Relaxed structures: Rh(001) on LaInO3(100) (orthorhombic perovskite structure)

The metal film is strained to fit the substrate, and the learned potential PET-MAD placed it. DFT then relaxed the substrate's upper half and the film's two nearest planes, with the rest of the film rigid.

The substrate's slab alone (16 In, 16 La and 48 O atoms), relaxed in r2SCAN+rVV10:
80
Lattice="-8.2191 0 0 0 -11.4354 0 0 0 29.1407" pbc="T T F"
O -8.079 -9.486 5.5
O -4.254 -9.486 5.5
O -8.079 -3.768 5.5
O -4.254 -3.768 5.5
O -6.166 -6.365 6.036
O -6.166 -0.647 6.036
La -2.057 -8.707 6.146
La -2.057 -2.99 6.146
In -8.105 -11.347 6.436
In -4.227 -11.347 6.436
In -8.105 -5.63 6.436
In -4.227 -5.63 6.436
O -2.057 -11.037 6.503
La -6.167 -8.635 6.546
O -2.057 -5.319 6.503
La -6.167 -2.917 6.546
O -3.632 -7.405 7.494
O -0.48 -7.405 7.493
O -3.632 -1.688 7.494
O -0.48 -1.688 7.493
O -7.757 -10.372 8.28
O -4.57 -10.373 8.282
O -7.757 -4.654 8.28
O -4.57 -4.656 8.282
O -6.165 -7.901 9.017
La -2.056 -5.841 8.975
O -6.165 -2.184 9.017
La -2.056 -0.123 8.975
In -8.184 -8.552 9.303
In -4.146 -8.552 9.303
In -8.184 -2.834 9.303
In -4.146 -2.834 9.303
O -2.055 -9.176 9.425
O -2.055 -3.458 9.425
La -6.165 -11.344 9.751
La -6.165 -5.626 9.751
O -3.622 -6.837 10.513
O -0.487 -6.837 10.513
O -3.622 -1.119 10.513
O -0.487 -1.119 10.513
O -7.732 -9.695 11.127
O -4.597 -9.695 11.127
O -7.732 -3.978 11.127
O -4.597 -3.978 11.127
La -2.055 -8.485 11.89
La -2.055 -2.767 11.89
O -6.165 -6.317 12.215
O -6.165 -0.599 12.215
In -4.075 -11.411 12.337
In -0.036 -11.411 12.337
In -4.075 -5.693 12.337
In -0.036 -5.694 12.337
O -2.056 -10.761 12.623
O -2.056 -5.043 12.623
La -6.167 -8.701 12.666
La -6.167 -2.983 12.666
O -3.646 -7.513 13.36
O -0.459 -7.516 13.357
O -3.646 -1.795 13.36
O -0.459 -1.798 13.357
O -7.742 -10.264 14.145
O -4.59 -10.264 14.146
O -7.742 -4.546 14.145
O -4.59 -4.546 14.146
O -6.167 -8.179 15.138
La -2.059 -5.776 15.092
O -6.167 -2.461 15.138
La -2.059 -0.059 15.092
In -3.996 -8.488 15.204
In -0.119 -8.488 15.203
In -3.996 -2.771 15.204
In -0.119 -2.771 15.203
La -6.167 -5.849 15.493
La -6.167 -0.131 15.493
O -2.057 -9.224 15.603
O -2.057 -3.506 15.603
O -3.97 -6.627 16.14
O -0.145 -6.627 16.139
O -3.97 -0.909 16.14
O -0.145 -0.909 16.139

The strained film alone (52 Rh atoms), relaxed in r2SCAN+rVV10:
52
Lattice="-8.2191 0 0 0 -11.4354 0 0 0 29.1407" pbc="T T F"
Rh -2.809 -10.6 18.431
Rh -0.28 -9.72 18.431
Rh -5.97 -8.841 18.431
Rh -3.441 -7.961 18.431
Rh -0.912 -7.081 18.431
Rh -6.603 -6.202 18.431
Rh -4.074 -5.322 18.431
Rh -1.545 -4.442 18.431
Rh -7.235 -3.563 18.431
Rh -4.706 -2.683 18.431
Rh -2.177 -1.803 18.431
Rh -7.867 -0.924 18.431
Rh -5.338 -0.044 18.431
Rh -6.923 -10.604 20.266
Rh -4.394 -9.725 20.266
Rh -1.865 -8.845 20.266
Rh -7.555 -7.965 20.266
Rh -5.026 -7.086 20.266
Rh -2.497 -6.206 20.266
Rh -8.187 -5.326 20.266
Rh -5.658 -4.447 20.266
Rh -3.129 -3.567 20.266
Rh -0.6 -2.687 20.266
Rh -6.29 -1.808 20.266
Rh -3.762 -0.928 20.266
Rh -1.233 -0.048 20.266
Rh -2.813 -10.605 22.173
Rh -0.284 -9.725 22.173
Rh -5.975 -8.846 22.173
Rh -3.446 -7.966 22.173
Rh -0.917 -7.086 22.173
Rh -6.607 -6.207 22.173
Rh -4.078 -5.327 22.173
Rh -1.549 -4.447 22.173
Rh -7.239 -3.568 22.173
Rh -4.71 -2.688 22.173
Rh -2.181 -1.809 22.173
Rh -7.871 -0.929 22.173
Rh -5.342 -0.049 22.173
Rh -6.923 -10.605 24.067
Rh -4.394 -9.725 24.067
Rh -1.865 -8.846 24.067
Rh -7.555 -7.966 24.067
Rh -5.026 -7.086 24.067
Rh -2.497 -6.207 24.067
Rh -8.187 -5.327 24.067
Rh -5.658 -4.447 24.067
Rh -3.129 -3.568 24.067
Rh -0.601 -2.688 24.067
Rh -6.291 -1.809 24.067
Rh -3.762 -0.929 24.067
Rh -1.233 -0.049 24.067
